Relaxed structures from a DFT study of the fcc Rh(111) / 4 atomic planes of W2N (fcc metal with ordered N in half of its octahedral holes)(001) / fcc Rh(111) junction

They can include metastable forms and reference structures, such as a clean host or a free molecule. Learned potentials proposed many of the starting structures, and made any amorphous part.

The stack (N20Rh150W40), relaxed in r2SCAN under constraints:
210
Lattice="9.6564 0 0 0.2485 9.6516 0 0 0 42" pbc="T T F"
Rh 8.129 0.436 6.5
Rh 1.064 1.08 6.5
Rh 3.656 1.723 6.5
Rh 6.247 2.367 6.5
Rh 8.839 3.01 6.5
Rh 1.774 3.654 6.5
Rh 4.366 4.297 6.5
Rh 6.957 4.94 6.5
Rh 9.549 5.584 6.5
Rh 2.484 6.227 6.5
Rh 5.076 6.871 6.5
Rh 7.667 7.514 6.5
Rh 0.603 8.158 6.5
Rh 3.194 8.801 6.5
Rh 5.786 9.444 6.5
Rh 4.051 0.226 8.698
Rh 6.642 0.87 8.698
Rh 9.234 1.513 8.698
Rh 2.169 2.157 8.698
Rh 4.761 2.8 8.698
Rh 7.352 3.444 8.698
Rh 0.288 4.087 8.698
Rh 2.879 4.73 8.698
Rh 5.471 5.374 8.698
Rh 8.062 6.017 8.698
Rh 0.998 6.661 8.698
Rh 3.589 7.304 8.698
Rh 6.181 7.948 8.698
Rh 8.773 8.591 8.698
Rh 1.708 9.235 8.698
Rh 3.274 3.231 10.834
Rh 5.874 3.882 10.832
Rh 9.625 0.009 10.881
Rh 2.559 0.651 10.883
Rh 5.149 1.294 10.879
Rh 7.747 1.935 10.869
Rh 0.682 2.587 10.857
Rh 8.464 4.524 10.85
Rh 1.396 5.176 10.86
Rh 3.988 5.824 10.871
Rh 6.583 6.463 10.884
Rh 9.171 7.104 10.881
Rh 2.108 7.742 10.887
Rh 4.694 8.381 10.898
Rh 7.285 9.018 10.891
Rh 6.256 2.389 13.031
Rh 8.866 3.016 13.039
Rh 1.812 3.663 13.011
Rh 4.4 4.289 13.001
Rh 6.988 4.947 13.037
Rh 8.144 0.454 13.093
Rh 1.062 1.095 13.086
Rh 3.665 1.737 13.054
Rh 9.557 5.605 13.053
Rh 2.497 6.26 13.08
Rh 5.085 6.898 13.111
Rh 7.674 7.539 13.13
Rh 0.628 8.179 13.099
Rh 3.209 8.808 13.133
Rh 5.8 9.458 13.116
Rh 2.948 4.76 15.147
Rh 0.36 4.119 15.231
Rh 5.491 5.373 15.187
Rh 4.058 0.222 15.35
Rh 6.648 0.91 15.299
Rh 2.199 2.16 15.255
Rh 4.792 2.828 15.323
Rh 7.399 3.457 15.271
Rh 8.103 5.996 15.272
Rh 8.74 8.584 15.35
Rh 9.244 1.557 15.401
Rh 1.042 6.627 15.381
Rh 1.698 9.243 15.374
Rh 6.18 7.94 15.633
Rh 3.579 7.363 15.698
W 3.422 1.826 17.433
W 8.972 3.657 17.435
W 2.088 4.583 17.424
W 6.252 2.742 17.539
W 5.594 5.862 17.494
W 7.49 9.549 17.487
W 1.67 7.756 17.559
W 0.513 0.902 17.693
W 8.456 6.775 17.652
W 4.619 8.765 17.689
N 1.386 2.75 17.806
N 7.27 4.744 17.845
N 9.395 8.609 17.783
N 5.324 0.927 17.901
N 3.792 5.329 18.028
W 4.307 3.857 19.315
W 8.242 1.832 19.383
W 0.555 5.718 19.381
W 6.463 7.676 19.411
W 2.656 9.613 19.412
N 3.415 1.913 19.638
N 9.225 3.791 19.64
W 3.497 6.658 19.559
N 1.633 7.647 19.707
N 7.461 9.616 19.658
W 1.479 2.86 19.85
N 5.491 5.711 19.802
W 9.387 8.659 19.827
W 5.323 0.942 19.929
W 7.378 4.806 19.867
W 4.539 8.632 21.288
W 0.475 0.915 21.391
N 4.371 3.863 21.416
W 2.484 4.768 21.35
W 8.382 6.714 21.368
N 8.229 1.927 21.511
N 0.637 5.783 21.578
N 6.446 7.661 21.579
N 2.649 9.61 21.56
W 6.365 2.917 21.659
W 3.399 1.898 21.806
W 9.307 3.856 21.837
W 1.619 7.742 21.835
W 7.454 9.613 21.806
W 5.554 5.717 21.903
N 6.07 4.245 23.189
N 4.537 8.647 23.316
N 0.467 0.965 23.437
N 2.592 4.831 23.372
N 8.475 6.824 23.412
W 5.243 0.809 23.529
W 9.349 8.672 23.524
W 1.407 2.8 23.565
W 2.373 0.024 23.73
W 8.191 1.817 23.659
W 4.268 3.712 23.723
W 3.609 6.831 23.679
W 7.774 4.991 23.794
W 0.889 5.916 23.783
W 6.439 7.748 23.785
Rh 6.28 2.211 25.52
Rh 3.679 1.634 25.584
Rh 8.161 0.331 25.844
Rh 8.816 2.947 25.838
Rh 0.614 8.017 25.817
Rh 1.118 0.989 25.866
Rh 1.755 3.579 25.945
Rh 2.46 6.117 25.947
Rh 5.068 6.746 25.895
Rh 3.211 8.664 25.919
Rh 5.801 9.352 25.868
Rh 4.367 4.201 26.03
Rh 9.499 5.455 25.987
Rh 7.66 7.414 25.964
Rh 6.911 4.814 26.071
Rh 4.059 0.116 28.101
Rh 6.65 0.767 28.084
Rh 9.23 1.395 28.118
Rh 2.185 2.035 28.086
Rh 4.774 2.676 28.107
Rh 7.362 3.314 28.138
Rh 8.797 8.479 28.132
Rh 1.714 9.12 28.124
Rh 0.301 3.969 28.165
Rh 2.871 4.627 28.18
Rh 5.459 5.286 28.217
Rh 8.046 5.911 28.206
Rh 0.993 6.558 28.179
Rh 3.603 7.185 28.187
Rh 6.194 7.837 28.164
Rh 2.574 0.556 30.326
Rh 5.165 1.193 30.319
Rh 7.751 1.832 30.331
Rh 0.688 2.471 30.337
Rh 3.275 3.111 30.333
Rh 5.871 3.75 30.347
Rh 2.111 7.639 30.348
Rh 4.71 8.28 30.339
Rh 7.299 8.924 30.335
Rh 9.89 9.565 30.336
Rh 8.462 4.399 30.358
Rh 1.395 5.051 30.368
Rh 3.985 5.692 30.385
Rh 6.585 6.343 30.383
Rh 9.176 6.987 30.36
Rh 8.151 0.34 32.519
Rh 1.086 0.983 32.519
Rh 3.678 1.627 32.519
Rh 6.269 2.27 32.519
Rh 8.861 2.914 32.519
Rh 1.796 3.557 32.519
Rh 4.388 4.201 32.519
Rh 6.979 4.844 32.519
Rh 9.571 5.488 32.519
Rh 2.506 6.131 32.519
Rh 5.098 6.774 32.519
Rh 7.689 7.418 32.519
Rh 0.624 8.061 32.519
Rh 3.216 8.705 32.519
Rh 5.808 9.348 32.519
Rh 4.073 0.13 34.717
Rh 6.664 0.774 34.717
Rh 9.256 1.417 34.717
Rh 2.191 2.06 34.717
Rh 4.783 2.704 34.717
Rh 7.374 3.347 34.717
Rh 0.31 3.991 34.717
Rh 2.901 4.634 34.717
Rh 5.493 5.278 34.717
Rh 8.084 5.921 34.717
Rh 1.02 6.564 34.717
Rh 3.611 7.208 34.717
Rh 6.203 7.851 34.717
Rh 8.794 8.495 34.717
Rh 1.73 9.138 34.717

The stack (N20Rh150W40), relaxed in r2SCAN under constraints:
210
Lattice="9.6564 0 0 0.2485 9.6516 0 0 0 42" pbc="T T F"
Rh 8.142 0.406 6.5
Rh 1.077 1.05 6.5
Rh 3.669 1.693 6.5
Rh 6.261 2.337 6.5
Rh 8.852 2.98 6.5
Rh 1.787 3.624 6.5
Rh 4.379 4.267 6.5
Rh 6.971 4.91 6.5
Rh 9.562 5.554 6.5
Rh 2.497 6.197 6.5
Rh 5.089 6.841 6.5
Rh 7.681 7.484 6.5
Rh 0.616 8.128 6.5
Rh 3.207 8.771 6.5
Rh 5.799 9.415 6.5
Rh 4.064 0.196 8.698
Rh 6.656 0.84 8.698
Rh 9.247 1.483 8.698
Rh 2.183 2.127 8.698
Rh 4.774 2.77 8.698
Rh 7.366 3.414 8.698
Rh 0.301 4.057 8.698
Rh 2.893 4.7 8.698
Rh 5.484 5.344 8.698
Rh 8.076 5.987 8.698
Rh 1.011 6.631 8.698
Rh 3.603 7.274 8.698
Rh 6.194 7.918 8.698
Rh 8.786 8.561 8.698
Rh 1.721 9.205 8.698
Rh 8.471 4.488 10.835
Rh 1.413 5.138 10.831
Rh 2.575 0.626 10.886
Rh 5.166 1.267 10.883
Rh 7.756 1.908 10.886
Rh 0.689 2.552 10.88
Rh 3.287 3.195 10.868
Rh 5.878 3.843 10.859
Rh 4.003 5.78 10.851
Rh 6.594 6.432 10.859
Rh 9.185 7.081 10.87
Rh 2.122 7.719 10.881
Rh 4.711 8.361 10.878
Rh 7.305 9 10.886
Rh 9.89 9.638 10.899
Rh 1.798 3.644 13.038
Rh 4.406 4.272 13.049
Rh 7.01 4.919 13.011
Rh 9.598 5.543 12.999
Rh 2.523 6.197 13.035
Rh 5.1 6.861 13.047
Rh 8.158 0.412 13.136
Rh 1.094 1.06 13.115
Rh 3.681 1.714 13.087
Rh 6.257 2.353 13.089
Rh 8.863 2.996 13.061
Rh 7.692 7.519 13.074
Rh 0.626 8.154 13.116
Rh 3.213 8.793 13.108
Rh 5.826 9.438 13.103
Rh 8.15 6.029 15.132
Rh 5.557 5.378 15.228
Rh 1.034 6.63 15.193
Rh 3.64 7.252 15.236
Rh 4.03 0.177 15.325
Rh 9.261 1.482 15.343
Rh 2.19 2.159 15.295
Rh 7.397 3.422 15.26
Rh 0.344 4.091 15.343
Rh 2.941 4.713 15.298
Rh 6.644 0.856 15.38
Rh 4.781 2.808 15.422
Rh 6.231 7.892 15.398
Rh 8.776 8.63 15.708
Rh 1.728 9.191 15.653
W 8.654 3.111 17.436
W 4.542 4.936 17.447
W 7.331 5.863 17.416
W 2.871 1.198 17.485
W 1.19 7.126 17.503
W 1.833 4.026 17.595
W 4.076 8.078 17.563
W 6.9 9.04 17.567
W 9.59 0.4 17.691
W 5.765 2.174 17.712
N 4.74 0.26 17.831
N 6.642 4.029 17.79
N 0.908 2.202 17.88
N 2.884 6.058 17.88
N 9.036 6.607 18.043
W 9.541 5.14 19.347
W 5.822 6.992 19.332
W 7.663 1.256 19.446
W 3.827 3.101 19.428
W 2.023 8.977 19.353
N 8.642 3.187 19.63
N 4.823 5.098 19.616
W 8.729 7.966 19.57
N 2.81 1.203 19.72
N 6.864 8.914 19.72
W 6.714 4.151 19.837
N 1.101 7.021 19.763
W 4.762 0.268 19.866
W 0.907 2.163 19.904
W 2.956 6.115 19.914
W 9.516 0.228 21.305
W 1.908 4.181 21.314
W 5.758 2.192 21.382
W 7.71 6.075 21.353
N 9.662 5.141 21.498
N 5.857 7.081 21.499
N 1.963 8.974 21.456
N 7.649 1.245 21.603
N 3.83 3.157 21.589
W 3.992 8.03 21.648
W 8.644 3.243 21.791
W 4.809 5.088 21.773
W 2.931 1.203 21.872
W 1.041 7.018 21.866
W 6.899 9.003 21.887
N 3.685 9.388 23.176
N 9.589 0.287 23.339
N 1.908 4.142 23.339
N 5.83 2.315 23.429
N 7.732 6.084 23.389
W 6.707 4.169 23.507
W 2.882 5.944 23.528
W 0.983 2.317 23.624
W 9.6 5.146 23.734
W 5.82 6.955 23.652
W 8.645 7.917 23.656
W 1.874 8.869 23.716
W 5.142 0.481 23.802
W 7.93 1.407 23.772
W 3.817 3.233 23.783
Rh 3.944 7.367 25.51
Rh 1.335 6.805 25.566
Rh 7.69 3.537 25.797
Rh 5.827 5.489 25.839
Rh 6.488 8.105 25.821
Rh 9.53 1.632 25.921
Rh 2.471 2.254 25.876
Rh 0.625 4.186 25.924
Rh 3.211 4.863 25.876
Rh 8.441 6.168 25.894
Rh 6.914 0.968 25.991
Rh 5.074 2.923 25.96
Rh 9.079 8.745 25.982
Rh 2.029 9.367 26.025
Rh 4.321 0.316 26.087
Rh 6.214 3.992 28.13
Rh 8.79 4.631 28.132
Rh 1.721 5.285 28.104
Rh 4.313 5.933 28.083
Rh 6.894 6.559 28.116
Rh 9.506 7.204 28.11
Rh 2.437 7.843 28.103
Rh 5.028 8.478 28.145
Rh 0.291 0.148 28.183
Rh 2.873 0.802 28.22
Rh 5.461 1.426 28.208
Rh 8.065 2.074 28.17
Rh 1.016 2.702 28.181
Rh 3.608 3.35 28.158
Rh 7.619 9.136 28.172
Rh 2.126 3.794 30.338
Rh 4.715 4.438 30.333
Rh 7.305 5.079 30.336
Rh 0.239 5.72 30.333
Rh 2.83 6.359 30.32
Rh 5.414 6.997 30.332
Rh 8.008 7.637 30.341
Rh 0.941 8.279 30.338
Rh 3.534 8.916 30.348
Rh 8.468 0.566 30.368
Rh 1.401 1.208 30.388
Rh 4 1.858 30.384
Rh 6.593 2.502 30.36
Rh 9.184 3.151 30.35
Rh 6.126 9.566 30.36
Rh 4.395 0.358 32.52
Rh 6.987 1.002 32.52
Rh 9.578 1.645 32.52
Rh 2.514 2.289 32.52
Rh 5.105 2.932 32.52
Rh 7.697 3.576 32.52
Rh 0.632 4.219 32.52
Rh 3.224 4.863 32.52
Rh 5.815 5.506 32.52
Rh 8.407 6.149 32.52
Rh 1.342 6.793 32.52
Rh 3.934 7.436 32.52
Rh 6.525 8.08 32.52
Rh 9.117 8.723 32.52
Rh 2.052 9.367 32.52
Rh 0.317 0.148 34.719
Rh 2.909 0.792 34.719
Rh 5.5 1.435 34.719
Rh 8.092 2.079 34.719
Rh 1.027 2.722 34.719
Rh 3.619 3.366 34.719
Rh 6.21 4.009 34.719
Rh 8.802 4.653 34.719
Rh 1.737 5.296 34.719
Rh 4.329 5.939 34.719
Rh 6.92 6.583 34.719
Rh 9.512 7.226 34.719
Rh 2.447 7.87 34.719
Rh 5.039 8.513 34.719
Rh 7.63 9.157 34.719

The stack (N20Rh150W40), relaxed in r2SCAN under constraints:
210
Lattice="9.6564 0 0 0.2485 9.6516 0 0 0 42" pbc="T T F"
Rh 8.129 0.436 6.5
Rh 1.064 1.08 6.5
Rh 3.656 1.723 6.5
Rh 6.247 2.367 6.5
Rh 8.839 3.01 6.5
Rh 1.774 3.654 6.5
Rh 4.366 4.297 6.5
Rh 6.957 4.94 6.5
Rh 9.549 5.584 6.5
Rh 2.484 6.227 6.5
Rh 5.076 6.871 6.5
Rh 7.667 7.514 6.5
Rh 0.603 8.158 6.5
Rh 3.194 8.801 6.5
Rh 5.786 9.444 6.5
Rh 4.051 0.226 8.698
Rh 6.642 0.87 8.698
Rh 9.234 1.513 8.698
Rh 2.169 2.157 8.698
Rh 4.761 2.8 8.698
Rh 7.352 3.444 8.698
Rh 0.288 4.087 8.698
Rh 2.879 4.73 8.698
Rh 5.471 5.374 8.698
Rh 8.062 6.017 8.698
Rh 0.998 6.661 8.698
Rh 3.589 7.304 8.698
Rh 6.181 7.948 8.698
Rh 8.773 8.591 8.698
Rh 1.708 9.235 8.698
Rh 3.274 3.232 10.834
Rh 5.874 3.883 10.832
Rh 9.625 0.009 10.881
Rh 2.559 0.651 10.883
Rh 5.148 1.295 10.878
Rh 7.747 1.937 10.867
Rh 0.682 2.587 10.857
Rh 8.464 4.525 10.851
Rh 1.396 5.176 10.862
Rh 3.988 5.825 10.872
Rh 6.583 6.463 10.885
Rh 9.171 7.103 10.882
Rh 2.108 7.742 10.888
Rh 4.693 8.381 10.899
Rh 7.284 9.018 10.89
Rh 6.257 2.39 13.029
Rh 8.867 3.017 13.039
Rh 1.814 3.661 13.012
Rh 4.399 4.29 13.001
Rh 6.986 4.949 13.039
Rh 8.143 0.456 13.089
Rh 1.06 1.095 13.084
Rh 3.665 1.737 13.054
Rh 9.557 5.607 13.056
Rh 2.497 6.26 13.083
Rh 5.085 6.899 13.115
Rh 7.674 7.539 13.13
Rh 0.628 8.18 13.1
Rh 3.209 8.808 13.134
Rh 5.799 9.458 13.115
Rh 2.949 4.759 15.149
Rh 0.363 4.12 15.228
Rh 5.491 5.373 15.194
Rh 6.647 0.91 15.288
Rh 2.197 2.156 15.258
Rh 4.793 2.83 15.322
Rh 7.402 3.458 15.268
Rh 8.103 5.994 15.281
Rh 8.741 8.578 15.345
Rh 4.06 0.226 15.351
Rh 9.242 1.555 15.403
Rh 1.042 6.631 15.394
Rh 1.698 9.244 15.37
Rh 6.183 7.942 15.64
Rh 3.582 7.369 15.707
W 3.436 1.856 17.435
W 8.983 3.691 17.436
W 2.103 4.623 17.429
W 6.263 2.775 17.537
W 5.615 5.893 17.499
W 7.514 9.588 17.481
W 8.483 6.824 17.642
W 1.688 7.783 17.563
W 0.534 0.934 17.692
W 4.631 8.796 17.692
N 1.404 2.787 17.804
N 7.273 4.756 17.849
N 9.417 8.65 17.796
N 5.341 0.956 17.902
N 3.809 5.362 18.031
W 4.322 3.888 19.318
W 8.259 1.865 19.387
W 0.57 5.752 19.381
W 6.481 7.711 19.406
W 2.67 9.648 19.417
N 3.432 1.946 19.639
N 9.243 3.824 19.642
W 3.517 6.691 19.564
N 1.651 7.682 19.711
N 7.48 9.648 19.658
W 1.496 2.89 19.849
N 5.507 5.742 19.802
W 9.408 8.7 19.837
W 5.343 0.978 19.929
W 7.392 4.831 19.869
W 4.559 8.67 21.288
W 0.496 0.955 21.404
N 4.385 3.895 21.421
W 2.497 4.797 21.35
W 8.396 6.748 21.365
N 8.247 1.962 21.52
N 0.652 5.816 21.575
N 6.462 7.694 21.57
N 2.667 9.644 21.566
W 6.382 2.948 21.662
W 3.419 1.933 21.809
W 9.32 3.888 21.839
W 1.639 7.771 21.839
W 7.47 9.648 21.809
W 5.568 5.748 21.903
N 6.088 4.277 23.192
N 4.554 8.676 23.316
N 2.604 4.848 23.373
N 8.492 6.86 23.403
W 5.255 0.838 23.543
N 0.492 1.004 23.455
W 9.368 8.702 23.515
W 1.425 2.851 23.564
W 2.399 0.06 23.734
W 8.208 1.843 23.671
W 4.29 3.742 23.736
W 3.616 6.859 23.663
W 7.787 5.028 23.8
W 0.901 5.93 23.777
W 6.456 7.771 23.774
Rh 6.279 2.239 25.539
Rh 3.685 1.644 25.609
Rh 8.163 0.32 25.833
Rh 8.846 2.957 25.848
Rh 0.608 8.015 25.814
Rh 1.106 0.971 25.872
Rh 2.462 6.143 25.938
Rh 5.074 6.77 25.877
Rh 3.208 8.636 25.903
Rh 5.811 9.336 25.876
Rh 1.783 3.581 25.956
Rh 4.378 4.21 26.048
Rh 9.502 5.487 25.987
Rh 7.634 7.429 25.972
Rh 6.928 4.821 26.079
Rh 2.549 0.571 28.087
Rh 5.129 1.216 28.087
Rh 7.723 1.844 28.078
Rh 0.66 2.496 28.132
Rh 4.691 8.287 28.137
Rh 7.279 8.93 28.144
Rh 9.868 9.567 28.094
Rh 3.256 3.115 28.152
Rh 5.846 3.735 28.203
Rh 8.416 4.397 28.211
Rh 1.371 5.049 28.194
Rh 3.958 5.712 28.201
Rh 6.557 6.356 28.192
Rh 9.172 6.986 28.168
Rh 2.088 7.633 28.151
Rh 4.027 0.123 30.315
Rh 6.622 0.767 30.315
Rh 9.216 1.402 30.329
Rh 2.149 2.042 30.344
Rh 8.763 8.494 30.339
Rh 1.691 9.132 30.326
Rh 4.734 2.684 30.36
Rh 7.332 3.322 30.37
Rh 0.266 3.973 30.362
Rh 2.862 4.621 30.367
Rh 5.457 5.269 30.369
Rh 8.051 5.92 30.37
Rh 0.989 6.56 30.368
Rh 3.575 7.21 30.365
Rh 6.167 7.855 30.36
Rh 8.11 0.33 32.523
Rh 1.045 0.974 32.523
Rh 3.636 1.617 32.523
Rh 6.228 2.261 32.523
Rh 8.82 2.904 32.523
Rh 1.755 3.548 32.523
Rh 4.346 4.191 32.523
Rh 6.938 4.835 32.523
Rh 9.53 5.478 32.523
Rh 2.465 6.121 32.523
Rh 5.056 6.765 32.523
Rh 7.648 7.408 32.523
Rh 0.583 8.052 32.523
Rh 3.175 8.695 32.523
Rh 5.766 9.339 32.523
Rh 2.531 0.54 34.721
Rh 5.123 1.184 34.721
Rh 7.714 1.827 34.721
Rh 0.65 2.471 34.721
Rh 3.241 3.114 34.721
Rh 5.833 3.758 34.721
Rh 8.424 4.401 34.721
Rh 1.36 5.045 34.721
Rh 3.951 5.688 34.721
Rh 6.543 6.331 34.721
Rh 9.134 6.975 34.721
Rh 2.07 7.618 34.721
Rh 4.661 8.262 34.721
Rh 7.253 8.905 34.721
Rh 9.844 9.549 34.721

The stack (N20Rh150W40), relaxed in r2SCAN under constraints:
210
Lattice="9.6564 0 0 0.2485 9.6516 0 0 0 42" pbc="T T F"
Rh 8.344 0.536 6.5
Rh 1.279 1.18 6.5
Rh 3.87 1.823 6.5
Rh 6.462 2.467 6.5
Rh 9.054 3.11 6.5
Rh 1.989 3.754 6.5
Rh 4.581 4.397 6.5
Rh 7.172 5.04 6.5
Rh 9.764 5.684 6.5
Rh 2.699 6.327 6.5
Rh 5.291 6.971 6.5
Rh 7.882 7.614 6.5
Rh 0.817 8.258 6.5
Rh 3.409 8.901 6.5
Rh 6.001 9.544 6.5
Rh 4.266 0.326 8.698
Rh 6.857 0.97 8.698
Rh 9.449 1.613 8.698
Rh 2.384 2.257 8.698
Rh 4.976 2.9 8.698
Rh 7.567 3.544 8.698
Rh 0.502 4.187 8.698
Rh 3.094 4.83 8.698
Rh 5.686 5.474 8.698
Rh 8.277 6.117 8.698
Rh 1.212 6.761 8.698
Rh 3.804 7.404 8.698
Rh 6.396 8.048 8.698
Rh 8.987 8.691 8.698
Rh 1.923 9.335 8.698
Rh 5.373 1.395 10.842
Rh 7.961 2.05 10.839
Rh 0.898 2.693 10.847
Rh 0.189 0.11 10.866
Rh 2.782 0.756 10.854
Rh 3.494 3.342 10.866
Rh 6.083 3.991 10.872
Rh 8.675 4.631 10.875
Rh 1.613 5.275 10.865
Rh 4.209 5.91 10.886
Rh 6.787 6.551 10.896
Rh 9.381 7.192 10.885
Rh 2.318 7.833 10.892
Rh 4.907 8.471 10.896
Rh 7.497 9.118 10.887
Rh 8.358 0.568 13.038
Rh 1.314 1.185 13.045
Rh 3.911 1.823 13.016
Rh 6.474 2.466 13.029
Rh 9.066 3.116 13.026
Rh 1.988 3.78 13.025
Rh 4.59 4.411 13.092
Rh 7.188 5.06 13.103
Rh 9.771 5.708 13.085
Rh 2.724 6.345 13.094
Rh 5.311 6.973 13.141
Rh 7.902 7.63 13.114
Rh 0.836 8.286 13.081
Rh 3.412 8.918 13.088
Rh 6.013 9.561 13.079
Rh 2.454 2.292 15.17
Rh 5.016 2.904 15.241
Rh 7.582 3.533 15.225
Rh 0.517 4.192 15.214
Rh 4.287 0.322 15.322
Rh 6.911 1.01 15.341
Rh 9.513 1.638 15.251
Rh 1.183 6.735 15.306
Rh 9.007 8.73 15.267
Rh 3.072 4.83 15.386
Rh 3.789 7.415 15.362
Rh 6.417 8.067 15.36
Rh 1.936 9.367 15.427
Rh 5.673 5.529 15.471
Rh 8.276 6.132 15.526
W 5.737 0.038 17.449
W 1.733 1.913 17.444
W 9.82 7.787 17.431
W 3.989 5.921 17.509
W 8.577 0.952 17.554
W 7.89 4.061 17.562
N 5.854 4.867 17.607
W 1.09 4.968 17.6
W 3.129 8.782 17.639
N 3.813 1.076 17.742
W 4.809 2.946 17.717
W 6.906 6.892 17.68
N 9.653 2.992 17.764
N 2.062 6.86 17.793
N 7.892 8.75 17.862
W 0.903 0.065 19.331
W 6.716 2.031 19.318
W 2.93 3.934 19.361
W 8.811 5.901 19.406
W 4.99 7.817 19.389
N 5.758 0.102 19.638
N 1.912 2.01 19.626
N 9.799 7.827 19.606
N 7.772 3.91 19.741
W 5.876 4.886 19.719
N 3.956 5.878 19.651
W 3.837 1.078 19.798
W 9.695 2.994 19.802
W 2.062 6.867 19.816
W 7.898 8.785 19.894
W 4.837 2.969 21.321
W 1.063 4.912 21.346
W 6.879 6.846 21.307
W 3.048 8.775 21.34
N 6.698 2.046 21.432
N 0.909 0.127 21.466
N 2.959 3.975 21.535
N 4.981 7.822 21.543
N 8.792 5.861 21.566
W 8.719 1.102 21.653
W 5.747 0.08 21.805
W 1.982 2.061 21.81
W 3.977 5.932 21.789
W 9.779 7.809 21.765
W 7.893 3.913 21.854
N 8.408 2.457 23.167
N 4.905 3.002 23.346
N 6.872 6.852 23.329
N 1.149 5.017 23.389
N 3.037 8.795 23.366
W 2.009 6.881 23.505
W 7.843 8.658 23.516
W 0.881 0.029 23.624
W 3.716 0.983 23.585
W 5.959 5.028 23.639
W 6.601 1.912 23.695
W 3.24 4.124 23.744
W 4.924 7.869 23.729
W 0.463 3.177 23.769
W 8.79 5.945 23.764
Rh 8.672 0.447 25.486
Rh 6.318 9.528 25.563
Rh 1.566 1.186 25.782
Rh 3.017 6.269 25.776
Rh 1.153 8.227 25.822
Rh 4.158 1.817 25.941
Rh 4.848 4.358 25.914
Rh 7.456 4.985 25.87
Rh 0.405 5.663 25.931
Rh 5.607 6.914 25.919
Rh 8.194 7.591 25.853
Rh 3.763 8.902 25.873
Rh 6.762 2.447 26.002
Rh 2.236 3.699 25.964
Rh 9.304 3.057 26.054
Rh 4.583 0.284 28.083
Rh 7.17 0.922 28.082
Rh 0.104 1.56 28.114
Rh 2.697 2.214 28.142
Rh 3.387 4.805 28.15
Rh 8.59 6.082 28.139
Rh 1.539 6.725 28.11
Rh 4.112 7.363 28.111
Rh 6.704 8.016 28.085
Rh 9.295 8.665 28.063
Rh 2.218 9.291 28.095
Rh 5.271 2.876 28.157
Rh 7.856 3.532 28.196
Rh 0.786 4.16 28.182
Rh 5.996 5.43 28.165
Rh 0.491 0.078 30.309
Rh 3.084 0.717 30.317
Rh 5.673 1.358 30.314
Rh 8.268 1.995 30.325
Rh 1.203 2.644 30.333
Rh 3.792 3.295 30.343
Rh 1.917 5.232 30.338
Rh 4.507 5.881 30.33
Rh 7.107 6.524 30.318
Rh 9.696 7.169 30.311
Rh 2.63 7.81 30.314
Rh 5.22 8.452 30.309
Rh 7.811 9.091 30.298
Rh 6.382 3.938 30.364
Rh 8.982 4.588 30.36
Rh 8.666 0.515 32.497
Rh 1.602 1.158 32.497
Rh 4.193 1.802 32.497
Rh 6.785 2.445 32.497
Rh 9.376 3.089 32.497
Rh 2.312 3.732 32.497
Rh 4.903 4.375 32.497
Rh 7.495 5.019 32.497
Rh 0.43 5.662 32.497
Rh 3.022 6.306 32.497
Rh 5.613 6.949 32.497
Rh 8.205 7.593 32.497
Rh 1.14 8.236 32.497
Rh 3.732 8.88 32.497
Rh 6.323 9.523 32.497
Rh 4.588 0.305 34.695
Rh 7.18 0.948 34.695
Rh 0.115 1.592 34.695
Rh 2.707 2.235 34.695
Rh 5.298 2.879 34.695
Rh 7.89 3.522 34.695
Rh 0.825 4.166 34.695
Rh 3.417 4.809 34.695
Rh 6.008 5.452 34.695
Rh 8.6 6.096 34.695
Rh 1.535 6.739 34.695
Rh 4.127 7.383 34.695
Rh 6.718 8.026 34.695
Rh 9.31 8.67 34.695
Rh 2.245 9.313 34.695
